Relaxed structures from a DFT study of Mo at the coincidence interface of Rh(111) with β-Si3N4(0001)

They can include metastable forms and reference structures, such as a clean host or a free molecule. Learned potentials proposed many of the starting structures, and made any amorphous part.

A periodic cell (MoN96Rh124Si72), relaxed in r2SCAN with the first 67 atoms held:
293
Lattice="13.4368 0 0 -6.7184 11.6366 0 0 0 22.7301" pbc="T T T"
Rh 10.272 2.327 1.402
Rh 6.217 4.758 1.366
Rh -0.51 6.887 1.366
Rh 3.595 9.337 1.402
Rh -5.709 11.634 1.366
Rh -0.433 11.614 1.402
Rh -0.466 2.345 1.535
Rh 4.921 2.306 1.535
Rh 8.904 4.659 1.485
Rh 2.261 6.991 1.535
Rh -1.768 9.264 1.485
Rh 6.298 9.356 1.485
Rh 11.728 0.051 1.618
Rh 7.529 2.377 1.618
Rh 0.896 9.215 1.618
Rh 3.647 0.031 1.661
Rh 8.957 0.002 1.681
Rh 2.267 2.318 1.717
Rh -1.8 4.586 1.661
Rh 0.871 4.637 1.717
Rh 3.578 4.687 1.717
Rh -3.114 6.835 1.651
Rh 4.869 7.025 1.661
Rh 7.474 7.039 1.651
Rh -4.362 9.404 1.651
N 11.208 1.064 20.898
N 2.041 1.397 20.892
N 6.912 1.42 20.898
N 4.489 4.951 20.892
N 0.186 5.294 20.892
N 8.804 5.269 20.897
N -2.246 8.872 20.897
N 6.876 9.138 20.897
N 2.033 9.158 20.898
Si 5.164 1.6 20.961
Si -1.199 2.488 20.961
Si 9.484 3.67 20.998
Si -1.53 5.523 21.014
Si 5.545 6.323 21.014
Si 2.751 7.554 20.961
Si 5.152 9.348 20.998
Si -1.201 10.26 20.998
Si -4.018 11.432 21.014
N -2.229 3.908 21.07
N 4.496 7.736 21.07
N -2.269 11.634 21.07
N 2.239 3.881 22.198
N 8.957 0.002 22.286
Si 10.708 0.246 22.33
Si 7.87 1.396 22.33
Si 1.521 2.25 22.301
N -0.155 2.424 22.279
N 4.697 2.535 22.279
Si 4.01 4.075 22.301
Si 1.185 5.318 22.301
N 2.175 6.682 22.279
N -4.48 7.76 22.282
Si 1.574 10 22.33
N 9.006 2.753 22.417
Si 8.342 6.039 22.371
N 6.59 6.101 22.415
N -1.86 6.539 22.415
Si -2.683 8.087 22.371
Si 7.775 9.152 22.371
N 4.597 10.22 22.417
N -0.169 10.305 22.417
N -4.733 10.638 22.415
Rh 6.281 1.541 3.69
Rh 11.613 1.558 3.687
Rh 8.923 6.193 3.75
Rh -3.106 8.525 3.748
Rh 2.245 8.564 3.697
Rh 7.603 8.576 3.748
Rh 0.878 1.538 3.76
Rh 3.625 1.562 3.822
Rh 8.95 1.572 3.794
Rh -0.475 3.848 3.828
Rh 4.945 3.888 3.765
Rh 7.598 3.896 3.806
Rh 10.293 3.866 3.805
Rh -1.786 6.201 3.792
Rh 0.877 6.234 3.761
Rh 6.247 6.209 3.792
Rh 3.554 6.253 3.825
Rh -0.456 8.53 3.81
Rh 4.902 8.553 3.796
Rh -4.478 10.884 3.79
Rh -1.776 10.877 3.794
Rh 0.88 10.861 3.798
Rh 3.585 10.865 3.8
Rh 6.282 10.873 3.802
Rh 2.236 3.883 3.868
Rh 2.216 0.803 5.949
Rh -4.488 7.771 5.88
Rh 4.943 0.804 5.981
Rh 7.61 0.801 5.954
Rh 10.299 0.775 5.956
Rh 12.967 0.795 5.967
Rh 0.87 3.117 6.008
Rh 3.582 3.098 6.01
Rh 6.267 3.103 5.985
Rh 8.957 3.127 5.992
Rh 11.635 3.089 5.992
Rh 4.912 5.426 5.956
Rh 7.595 5.44 5.965
Rh 10.288 5.446 5.966
Rh -0.433 5.451 5.955
Rh 2.243 5.455 5.998
Rh -1.789 7.766 5.971
Rh 0.895 7.782 5.987
Rh 3.551 7.789 5.995
Rh 6.263 7.778 5.961
Rh -5.828 10.106 5.966
Rh -3.141 10.093 5.96
Rh -0.477 10.105 5.982
Rh 2.211 10.091 5.959
Rh 4.937 10.094 5.962
Rh 0.861 0.021 8.124
Rh 3.543 0.043 8.091
Rh 8.941 0.022 8.126
Rh 6.248 0.066 8.147
Rh 6.263 4.649 8.141
Rh -1.756 4.682 8.099
Rh -3.183 7.02 8.135
Rh -0.448 7.009 8.136
Rh 4.91 6.965 8.096
Rh 7.64 7.023 8.125
Rh -4.492 9.277 8.129
Rh 2.219 2.341 8.166
Rh 10.323 2.32 8.158
Rh 7.639 2.387 8.194
Rh 0.896 4.685 8.162
Rh 3.576 4.671 8.169
Rh 8.983 4.687 8.18
Rh 3.518 9.303 8.181
Rh 6.242 9.283 8.182
Rh -1.838 9.35 8.176
Rh 4.932 11.602 8.164
Rh -0.436 2.336 8.263
Rh 4.906 2.366 8.275
Rh 2.223 6.998 8.32
Rh 0.842 9.338 8.254
Rh 6.322 6.229 10.179
Rh -1.836 6.275 10.189
Rh -4.532 10.817 10.173
Rh 8.984 1.593 10.333
Rh 2.222 3.893 10.298
Rh 10.467 3.858 10.29
Rh 4.771 8.415 10.321
Rh 3.529 10.834 10.294
Rh -1.866 11.04 10.286
Rh 11.636 1.431 10.354
Rh 6.361 1.688 10.374
Mo 2.048 8.667 10.36
Rh 6.227 10.799 10.407
Rh 0.842 10.942 10.353
Rh 0.922 1.468 10.515
Rh 3.54 1.724 10.524
Rh -0.312 3.813 10.497
Rh 4.97 3.969 10.493
Rh 7.675 3.956 10.487
Rh 0.784 6.245 10.525
Rh 8.983 6.223 10.462
Rh 7.601 8.52 10.471
Rh -3.199 8.567 10.471
Rh -0.535 8.587 10.466
Rh 3.421 6.126 10.553
N 2.088 1.349 12.278
Si 9.318 3.655 12.323
N 4.496 4.998 12.283
N 8.623 5.24 12.274
N 0.154 5.271 12.293
Si -1.567 5.537 12.312
Si 5.622 6.336 12.318
N -2.155 8.701 12.276
N 7.001 9.225 12.309
Si 5.309 9.472 12.327
Si -1.124 10.087 12.318
Si -4.021 11.347 12.313
N 11.247 1.193 12.387
N 6.784 1.299 12.383
Si 5.09 1.524 12.371
Si -1.179 2.563 12.365
N 11.085 3.931 12.38
Si 2.891 7.419 12.432
N 4.627 7.818 12.422
N 2.123 8.971 12.354
N -2.239 11.476 12.383
N 2.251 3.86 13.588
N 2.256 11.589 13.597
Si 10.716 0.221 13.669
Si 7.889 1.347 13.671
Si 1.569 2.26 13.676
Si 3.978 4.074 13.675
Si 1.195 5.242 13.691
Si 8.246 6.14 13.707
N -4.457 7.727 13.666
Si -2.72 7.904 13.705
Si 7.965 9.148 13.725
Si 1.594 9.962 13.678
N -0.153 10.116 13.746
N 4.743 10.269 13.747
N -0.163 2.494 13.77
N 4.656 2.46 13.765
N 8.885 2.796 13.753
N -2.025 6.327 13.783
N 6.531 6.323 13.788
N 2.273 6.62 13.818
N -4.469 10.556 13.787
N -2.214 11.618 15.15
N 11.206 1.024 15.163
N 2.02 1.401 15.15
N 6.948 1.391 15.165
Si 5.207 1.597 15.184
Si -1.192 2.437 15.182
Si 9.44 3.662 15.175
N 11.196 3.849 15.153
N 4.498 4.892 15.15
N 0.227 5.289 15.162
N 8.734 5.274 15.161
Si -1.526 5.458 15.196
Si 5.521 6.323 15.196
Si 2.741 7.545 15.217
N 4.486 7.749 15.168
N -2.219 8.77 15.157
N 2.035 9.149 15.173
N 6.955 9.17 15.168
Si 5.206 9.363 15.177
Si -1.178 10.186 15.171
Si -3.966 11.435 15.193
Si 10.713 0.179 16.596
Si 7.926 1.4 16.599
Si 1.537 2.254 16.593
N -0.214 2.428 16.619
N 4.724 2.454 16.617
N 8.946 2.835 16.627
N 2.247 3.865 16.58
Si 3.997 4.056 16.594
Si 1.203 5.281 16.605
Si 8.258 6.134 16.604
N -2.001 6.328 16.632
N 6.504 6.308 16.636
N 2.231 6.71 16.643
N -4.471 7.745 16.602
Si -2.723 7.935 16.604
Si 7.928 9.165 16.612
Si 1.541 10.015 16.6
N -0.211 10.181 16.622
N 4.725 10.213 16.622
N -4.48 10.596 16.635
N 2.248 11.621 16.586
N 11.216 1.018 18.042
N 2.006 1.4 18.042
N 6.947 1.429 18.045
N 4.503 4.899 18.038
N 0.221 5.31 18.046
N -2.218 8.78 18.046
N 2.007 9.164 18.049
Si 5.194 1.6 18.062
Si -1.197 2.452 18.06
Si 9.454 3.678 18.074
N -2.237 3.872 18.085
N 8.728 5.281 18.05
Si -1.531 5.484 18.088
Si 5.529 6.33 18.086
Si 2.737 7.561 18.075
N 4.486 7.749 18.09
N 6.942 9.189 18.051
Si 5.191 9.359 18.075
Si -1.195 10.211 18.071
Si -3.985 11.434 18.087
N -2.236 11.627 18.084
Si 10.709 0.181 19.48
Si 7.927 1.421 19.482
Si 1.526 2.264 19.475
N -0.224 2.448 19.493
N 4.711 2.455 19.491
N 8.964 2.84 19.525
N 2.242 3.876 19.489
Si 3.995 4.062 19.476
Si 1.203 5.299 19.48
Si 8.261 6.142 19.491
N 6.511 6.314 19.533
N -2.006 6.354 19.531
N 2.236 6.723 19.501
N -4.477 7.755 19.512
Si -2.73 7.957 19.492
Si 7.912 9.168 19.496
Si 1.525 10.029 19.481
N -0.223 10.216 19.523
N 4.701 10.209 19.521
N -4.499 10.596 19.534
N 2.242 11.635 19.507

A periodic cell (MoN96Rh124Si72), relaxed in r2SCAN with the first 67 atoms held:
293
Lattice="13.4368 0 0 -6.7184 11.6366 0 0 0 22.7301" pbc="T T T"
Rh 10.272 2.327 1.402
Rh 6.217 4.758 1.366
Rh -0.51 6.887 1.366
Rh 3.595 9.337 1.402
Rh -5.709 11.634 1.366
Rh -0.433 11.614 1.402
Rh -0.466 2.345 1.535
Rh 4.921 2.306 1.535
Rh 8.904 4.659 1.485
Rh 2.261 6.991 1.535
Rh -1.768 9.264 1.485
Rh 6.298 9.356 1.485
Rh 11.728 0.051 1.618
Rh 7.529 2.377 1.618
Rh 0.896 9.215 1.618
Rh 3.647 0.031 1.661
Rh 8.957 0.002 1.681
Rh 2.267 2.318 1.717
Rh -1.8 4.586 1.661
Rh 0.871 4.637 1.717
Rh 3.578 4.687 1.717
Rh -3.114 6.835 1.651
Rh 4.869 7.025 1.661
Rh 7.474 7.039 1.651
Rh -4.362 9.404 1.651
N 11.208 1.064 20.898
N 2.041 1.397 20.892
N 6.912 1.42 20.898
N 4.489 4.951 20.892
N 0.186 5.294 20.892
N 8.804 5.269 20.897
N -2.246 8.872 20.897
N 6.876 9.138 20.897
N 2.033 9.158 20.898
Si 5.164 1.6 20.961
Si -1.199 2.488 20.961
Si 9.484 3.67 20.998
Si -1.53 5.523 21.014
Si 5.545 6.323 21.014
Si 2.751 7.554 20.961
Si 5.152 9.348 20.998
Si -1.201 10.26 20.998
Si -4.018 11.432 21.014
N -2.229 3.908 21.07
N 4.496 7.736 21.07
N -2.269 11.634 21.07
N 2.239 3.881 22.198
N 8.957 0.002 22.286
Si 10.708 0.246 22.33
Si 7.87 1.396 22.33
Si 1.521 2.25 22.301
N -0.155 2.424 22.279
N 4.697 2.535 22.279
Si 4.01 4.075 22.301
Si 1.185 5.318 22.301
N 2.175 6.682 22.279
N -4.48 7.76 22.282
Si 1.574 10 22.33
N 9.006 2.753 22.417
Si 8.342 6.039 22.371
N 6.59 6.101 22.415
N -1.86 6.539 22.415
Si -2.683 8.087 22.371
Si 7.775 9.152 22.371
N 4.597 10.22 22.417
N -0.169 10.305 22.417
N -4.733 10.638 22.415
Rh 6.285 1.538 3.691
Rh 11.62 1.561 3.681
Rh -3.103 8.524 3.749
Rh 2.251 8.565 3.69
Rh 7.608 8.576 3.75
Rh 0.878 1.536 3.761
Rh 3.622 1.561 3.813
Rh 8.953 1.568 3.796
Rh -0.472 3.844 3.827
Rh 4.949 3.885 3.765
Rh 7.602 3.894 3.806
Rh 10.295 3.865 3.804
Rh -1.785 6.2 3.793
Rh 0.878 6.228 3.752
Rh 6.252 6.209 3.794
Rh 8.925 6.191 3.75
Rh 3.559 6.251 3.826
Rh -0.453 8.529 3.806
Rh 4.909 8.556 3.796
Rh -4.472 10.881 3.795
Rh -1.772 10.872 3.804
Rh 0.883 10.86 3.802
Rh 3.591 10.863 3.801
Rh 6.283 10.869 3.808
Rh 2.238 3.88 3.87
Rh 10.318 0.78 5.93
Rh -4.48 7.767 5.882
Rh 0.906 7.761 5.945
Rh 2.224 0.798 5.95
Rh 4.936 0.802 5.955
Rh 7.616 0.798 5.958
Rh 12.973 0.788 5.975
Rh 0.874 3.114 6.013
Rh 3.59 3.094 6.013
Rh 6.275 3.094 5.985
Rh 8.965 3.12 5.995
Rh 11.642 3.086 5.989
Rh -0.429 5.445 5.951
Rh 4.921 5.419 5.954
Rh 7.603 5.436 5.965
Rh 10.294 5.441 5.964
Rh 2.25 5.454 6.006
Rh -1.782 7.764 5.971
Rh 3.559 7.784 5.987
Rh 6.273 7.773 5.963
Rh -5.82 10.103 5.97
Rh -3.129 10.091 5.97
Rh -0.457 10.097 6
Rh 2.219 10.092 5.961
Rh 4.927 10.084 5.992
Rh 0.873 0.022 8.13
Rh 3.566 0.04 8.103
Rh 6.273 4.642 8.139
Rh -1.751 4.678 8.096
Rh -3.172 7.015 8.134
Rh -0.424 7.016 8.133
Rh 4.916 6.956 8.097
Rh 7.653 7.015 8.129
Rh -4.478 9.273 8.136
Rh 8.951 0.009 8.173
Rh 6.29 0.055 8.191
Rh 2.23 2.334 8.166
Rh 10.342 2.317 8.15
Rh 7.651 2.396 8.192
Rh 0.898 4.682 8.165
Rh 3.587 4.658 8.161
Rh 8.994 4.683 8.181
Rh -1.831 9.341 8.185
Rh 0.829 9.35 8.232
Rh 3.555 9.302 8.15
Rh 6.266 9.284 8.183
Rh 4.946 11.603 8.177
Rh -0.428 2.332 8.273
Rh 4.921 2.355 8.265
Rh 2.224 6.984 8.262
Rh 6.333 6.217 10.182
Rh -1.819 6.271 10.185
Rh -4.528 10.813 10.181
Mo 0.9 10.941 10.235
Rh 8.999 1.571 10.337
Rh 2.24 3.888 10.294
Rh 10.482 3.865 10.295
Rh 4.814 8.42 10.295
Rh 3.558 10.822 10.33
Rh -1.825 11.036 10.317
Rh 11.643 1.414 10.359
Rh 6.394 1.641 10.356
Rh 2.121 8.61 10.351
Rh 0.938 1.481 10.509
Rh 3.554 1.712 10.511
Rh -0.294 3.84 10.517
Rh 7.687 3.937 10.481
Rh 4.967 3.972 10.505
Rh 3.473 6.107 10.507
Rh 0.812 6.233 10.514
Rh 8.995 6.222 10.457
Rh 7.598 8.508 10.474
Rh -3.153 8.566 10.462
Rh -0.499 8.631 10.479
Rh 6.284 10.789 10.46
N 2.076 1.366 12.281
Si 9.308 3.68 12.325
N 4.489 4.996 12.278
N 0.142 5.272 12.278
N 8.616 5.264 12.274
Si -1.581 5.554 12.317
Si 5.588 6.352 12.312
N -2.205 8.704 12.302
N 6.967 9.265 12.294
Si 5.259 9.484 12.331
Si -4.04 11.365 12.317
N 11.229 1.208 12.392
N 6.784 1.263 12.38
Si 5.089 1.528 12.365
Si -1.194 2.576 12.366
N 11.074 3.946 12.384
Si 2.81 7.511 12.366
N 4.582 7.829 12.383
N 2.137 9.082 12.386
Si -1.175 10.072 12.36
N -2.26 11.485 12.398
N 2.241 3.875 13.588
N 2.241 11.626 13.628
Si 10.7 0.238 13.679
Si 7.878 1.37 13.68
Si 1.555 2.276 13.677
Si 3.969 4.081 13.672
Si 1.192 5.265 13.676
Si 8.219 6.155 13.706
N 8.944 7.743 13.672
Si -2.757 7.911 13.725
Si 7.936 9.17 13.719
Si 1.572 10.001 13.693
N -0.177 2.506 13.77
N 4.656 2.469 13.758
N 8.866 2.822 13.752
N -2.042 6.34 13.788
N 6.504 6.342 13.78
N 2.248 6.66 13.768
N -0.182 10.135 13.767
N 4.732 10.289 13.758
N -4.492 10.573 13.788
N 4.483 4.903 15.147
N 11.196 1.039 15.171
N 2.007 1.415 15.15
N 6.933 1.409 15.17
Si 5.193 1.607 15.185
Si -1.203 2.45 15.186
Si 9.428 3.679 15.175
N 11.185 3.863 15.155
N 0.22 5.304 15.151
N 8.715 5.288 15.158
Si -1.533 5.47 15.196
Si 5.501 6.338 15.193
Si 2.721 7.564 15.188
N 4.469 7.763 15.156
N -2.242 8.78 15.169
N 2.019 9.168 15.177
N 6.937 9.182 15.168
Si 5.189 9.376 15.18
Si -1.2 10.199 15.188
Si -3.985 11.448 15.196
N -2.233 11.631 15.16
Si 10.702 0.189 16.601
Si 7.916 1.411 16.601
Si 1.528 2.266 16.595
N -0.223 2.44 16.621
N 4.712 2.463 16.619
N 8.937 2.846 16.626
N 2.237 3.875 16.579
Si 3.986 4.066 16.593
Si 1.196 5.294 16.596
Si 8.243 6.143 16.604
N -2.009 6.336 16.635
N 6.49 6.319 16.631
N 2.223 6.722 16.623
N 8.953 7.752 16.607
Si -2.736 7.942 16.613
Si 7.915 9.172 16.61
Si 1.53 10.025 16.605
N -0.224 10.192 16.631
N 4.713 10.223 16.627
N -4.495 10.605 16.636
N 2.237 11.632 16.595
N 11.21 1.025 18.046
N 1.999 1.407 18.041
N 6.939 1.437 18.047
N 4.496 4.906 18.038
N 0.216 5.318 18.041
N 8.719 5.286 18.048
N 1.999 9.169 18.049
Si 5.186 1.606 18.062
Si -1.203 2.458 18.062
Si 9.448 3.685 18.073
N 11.194 3.879 18.087
Si -1.535 5.49 18.088
Si 5.521 6.337 18.085
Si 2.73 7.565 18.064
N 4.479 7.755 18.087
N -2.227 8.786 18.052
N 6.935 9.193 18.052
Si 5.184 9.364 18.076
Si -1.203 10.217 18.078
Si -3.994 11.44 18.087
N -2.244 11.633 18.088
N 8.956 0 19.509
Si 10.705 0.183 19.482
Si 7.924 1.423 19.481
Si 1.523 2.268 19.476
N -0.227 2.451 19.494
N 4.707 2.459 19.493
N 8.961 2.843 19.524
N 2.238 3.879 19.489
Si 3.991 4.066 19.476
Si 1.2 5.303 19.477
Si 8.256 6.143 19.492
N 6.507 6.317 19.532
N -2.009 6.356 19.533
N 2.234 6.726 19.495
N 8.956 7.757 19.515
Si -2.734 7.958 19.495
Si 7.909 9.17 19.494
Si 1.522 10.031 19.482
N -0.226 10.219 19.525
N 4.697 10.212 19.524
N -4.504 10.599 19.534

A slab (MoN96Rh124Si72), relaxed in r2SCAN with the first 67 atoms held:
293
Lattice="13.4368 0 0 -6.7184 11.6366 0 0 0 34" pbc="T T F"
N 11.208 1.063 15.329
N 2.041 1.396 15.323
N 6.912 1.42 15.329
N 4.489 4.951 15.323
N 0.187 5.293 15.323
N 8.804 5.268 15.328
N -2.246 8.872 15.328
N 6.876 9.137 15.328
N 2.033 9.157 15.329
Si 5.164 1.599 15.392
Si -1.199 2.487 15.392
Si 9.484 3.669 15.429
Si -1.53 5.523 15.445
Si 5.546 6.323 15.445
Si 2.751 7.554 15.392
Si 5.152 9.348 15.429
Si -1.201 10.26 15.429
Si -4.018 11.432 15.445
N -2.229 3.907 15.501
N 4.496 7.736 15.501
N -2.269 11.634 15.501
N 2.239 3.88 16.629
N 8.957 0.001 16.717
Si 1.521 2.249 16.732
N -0.155 2.424 16.71
N 4.697 2.535 16.71
Si 4.01 4.074 16.732
Si 1.185 5.317 16.732
N 2.175 6.682 16.71
N -4.48 7.759 16.713
Si 10.708 0.245 16.761
Si 7.87 1.396 16.761
N 9.006 2.753 16.848
Si 8.342 6.039 16.802
N 6.59 6.101 16.846
N -1.86 6.539 16.846
Si -2.683 8.087 16.802
Si 7.775 9.151 16.802
Si 1.574 9.999 16.761
N 4.597 10.22 16.848
N -0.169 10.304 16.848
N -4.733 10.638 16.846
Rh 6.217 4.757 18.527
Rh -0.51 6.887 18.527
Rh -5.709 11.633 18.527
Rh 10.272 2.327 18.563
Rh 8.904 4.658 18.646
Rh -1.767 9.263 18.646
Rh 3.595 9.336 18.563
Rh 6.298 9.356 18.646
Rh -0.433 11.614 18.563
Rh -0.466 2.344 18.696
Rh 4.921 2.306 18.696
Rh 2.261 6.99 18.696
Rh 3.647 0.03 18.823
Rh 8.957 0.001 18.842
Rh 11.728 0.05 18.779
Rh 7.529 2.376 18.779
Rh -1.799 4.586 18.823
Rh -3.114 6.835 18.813
Rh 4.869 7.025 18.823
Rh 7.474 7.038 18.813
Rh 0.896 9.214 18.779
Rh -4.362 9.404 18.813
Rh 2.267 2.317 18.878
Rh 0.871 4.637 18.878
Rh 3.578 4.686 18.878
N 4.478 -0.001 6.502
N 11.195 3.881 6.501
N 4.48 7.76 6.501
N 11.188 1.04 6.7
N 2.023 1.425 6.703
N 6.942 1.414 6.7
N 4.473 4.921 6.703
N 0.22 5.294 6.703
N 8.74 5.308 6.707
N -2.248 8.797 6.707
N 2.022 9.186 6.7
N 6.943 9.172 6.707
Si 5.36 1.446 6.943
Si 12.006 2.394 6.943
Si 2.786 7.801 6.943
Si 2.786 0.04 6.952
Si 9.504 3.922 6.95
Si -1.36 5.326 6.951
Si 5.29 6.275 6.951
Si 5.361 9.204 6.95
Si -1.43 10.151 6.951
N 8.957 0.001 8.093
Si 10.697 0.184 8.064
Si 7.928 1.417 8.064
Si 1.528 2.28 8.064
N 2.239 3.88 8.095
Si 3.98 4.065 8.064
Si 1.208 5.296 8.064
Si 8.245 6.16 8.071
N -4.48 7.759 8.101
Si -2.739 7.942 8.071
Si 7.928 9.175 8.071
Si 1.527 10.039 8.064
N 4.666 2.421 8.159
N -0.239 2.508 8.159
N 9.007 2.833 8.166
N -2.054 6.3 8.169
N 6.48 6.388 8.169
N 2.289 6.712 8.159
N 4.666 10.179 8.166
N -0.239 10.265 8.166
N -4.429 10.59 8.169
N 4.478 0.001 9.572
N 11.225 0.995 9.583
N 1.966 1.418 9.584
N 6.963 1.469 9.583
Si 5.214 1.614 9.627
Si -1.211 2.437 9.627
Si 9.432 3.711 9.636
N -2.241 3.88 9.572
N 4.508 4.875 9.584
N 0.243 5.347 9.584
N 8.684 5.298 9.59
Si -1.506 5.494 9.639
Si 5.509 6.316 9.639
Si 2.713 7.59 9.627
N 4.479 7.759 9.572
N -2.212 8.753 9.59
N 1.965 9.177 9.583
N 6.962 9.226 9.59
Si 5.214 9.372 9.636
Si -1.211 10.194 9.636
Si -4.005 11.467 9.64
N 8.957 0.001 11.034
Si 10.702 0.186 11.025
Si 7.925 1.42 11.024
Si 1.527 2.274 11.025
N 2.239 3.88 11.037
Si 3.985 4.067 11.025
Si 1.204 5.299 11.025
Si 8.246 6.154 11.033
N -4.48 7.759 11.043
Si -2.735 7.946 11.033
Si 7.923 9.177 11.033
Si 1.526 10.034 11.025
N -0.227 2.453 11.05
N 4.707 2.458 11.05
N 8.956 2.85 11.064
N -2.012 6.339 11.067
N 6.493 6.332 11.067
N 2.236 6.729 11.05
N -0.227 10.212 11.064
N 4.707 10.215 11.064
N -4.483 10.606 11.067
N 4.475 -0.001 12.517
N 11.213 1.024 12.472
N 1.995 1.408 12.473
N 6.943 1.444 12.472
Si 5.189 1.607 12.495
Si -1.205 2.461 12.495
Si 9.451 3.693 12.513
N -2.24 3.884 12.517
N 4.501 4.905 12.473
N 0.22 5.327 12.473
N 8.72 5.291 12.48
Si -1.53 5.494 12.521
Si 5.521 6.337 12.521
Si 2.732 7.572 12.495
N 4.481 7.757 12.517
N -2.224 8.787 12.48
N 1.997 9.173 12.472
N 6.939 9.198 12.48
Si 5.189 9.364 12.513
Si -1.205 10.22 12.513
Si -3.993 11.446 12.521
N 8.957 0.001 13.94
Si 10.706 0.185 13.911
Si 7.924 1.424 13.911
Si 1.523 2.269 13.908
N -0.227 2.453 13.924
N 4.707 2.458 13.924
N 2.239 3.88 13.928
Si 3.992 4.066 13.909
Si 1.202 5.305 13.908
Si 8.258 6.146 13.924
N 2.235 6.729 13.924
N -4.48 7.759 13.947
Si -2.733 7.96 13.924
Si 7.91 9.171 13.924
Si 1.524 10.032 13.911
N 8.962 2.843 13.956
N 6.509 6.32 13.964
N -2.008 6.358 13.964
N -0.225 10.221 13.956
N 4.698 10.213 13.956
N -4.502 10.599 13.964
Rh 6.274 1.531 20.841
Rh 11.629 1.552 20.84
Rh 2.251 8.544 20.84
Rh 0.889 1.524 20.924
Rh 4.949 3.884 20.923
Rh 0.877 6.219 20.922
Rh 8.921 6.185 20.914
Rh -3.103 8.508 20.913
Rh 7.617 8.57 20.913
Rh 3.631 1.541 20.982
Rh 8.954 1.553 20.962
Rh -0.479 3.837 20.982
Rh 2.238 3.873 21.035
Rh 7.599 3.887 20.967
Rh 10.286 3.85 20.955
Rh -1.785 6.184 20.961
Rh 3.564 6.249 20.982
Rh 6.25 6.203 20.962
Rh -0.451 8.511 20.967
Rh 4.915 8.556 20.951
Rh -4.468 10.874 20.961
Rh -1.765 10.855 20.956
Rh 0.891 10.851 20.961
Rh 3.59 10.858 20.965
Rh 6.289 10.864 20.97
Rh -0.444 0.771 23.141
Rh 2.243 0.775 23.146
Rh 4.946 0.771 23.146
Rh 7.628 0.767 23.142
Rh 10.29 0.76 23.141
Rh 6.268 3.1 23.14
Rh 8.947 3.103 23.146
Rh 11.635 3.079 23.148
Rh -0.448 5.419 23.146
Rh 4.92 5.427 23.146
Rh 10.29 5.413 23.132
Rh 0.891 7.75 23.14
Rh 3.573 7.771 23.146
Rh 6.266 7.767 23.13
Rh 8.957 7.752 23.093
Rh -3.122 10.075 23.133
Rh -0.45 10.068 23.146
Rh 2.234 10.093 23.143
Rh 4.938 10.086 23.147
Rh 0.883 3.097 23.169
Rh 3.588 3.089 23.17
Rh 2.244 5.438 23.168
Rh 7.595 5.432 23.154
Rh -1.789 7.734 23.154
Rh -5.808 10.092 23.156
Rh 0.907 -0.001 25.323
Rh -0.461 2.316 25.316
Rh 2.241 2.323 25.339
Rh 4.937 2.312 25.316
Rh 7.621 2.298 25.33
Rh 10.284 2.3 25.312
Rh 0.897 4.645 25.337
Rh 3.578 4.649 25.335
Rh 8.954 4.644 25.318
Rh -1.788 4.656 25.322
Rh 6.258 4.655 25.323
Rh -3.145 6.973 25.299
Rh -0.45 6.964 25.323
Rh 2.241 6.989 25.314
Rh 4.933 6.969 25.322
Rh 7.615 6.986 25.298
Rh -4.472 9.297 25.301
Rh -1.787 9.303 25.32
Rh 0.91 9.322 25.329
Rh 3.574 9.328 25.311
Rh 6.268 9.307 25.32
Rh -3.148 11.629 25.322
Rh -0.424 11.626 25.311
Rh 4.904 11.634 25.329
Mo 2.238 11.632 25.378
Rh 0.893 1.547 27.474
Rh 3.589 1.543 27.477
Rh 6.271 1.542 27.487
Rh 8.956 1.536 27.487
Rh 11.64 1.55 27.487
Rh -0.457 3.873 27.478
Rh 2.239 3.878 27.492
Rh 4.928 3.874 27.473
Rh 7.607 3.887 27.473
Rh 10.304 3.887 27.471
Rh -1.792 6.206 27.464
Rh 0.896 6.208 27.471
Rh 3.585 6.212 27.476
Rh 6.273 6.203 27.464
Rh 8.956 6.201 27.459
Rh -3.137 8.529 27.46
Rh -0.457 8.52 27.474
Rh 2.243 8.536 27.483
Rh 4.935 8.524 27.471
Rh 7.615 8.529 27.461
Rh -4.483 10.857 27.466
Rh -1.804 10.855 27.471
Rh 0.905 10.863 27.487
Rh 3.574 10.864 27.487
Rh 6.283 10.858 27.473
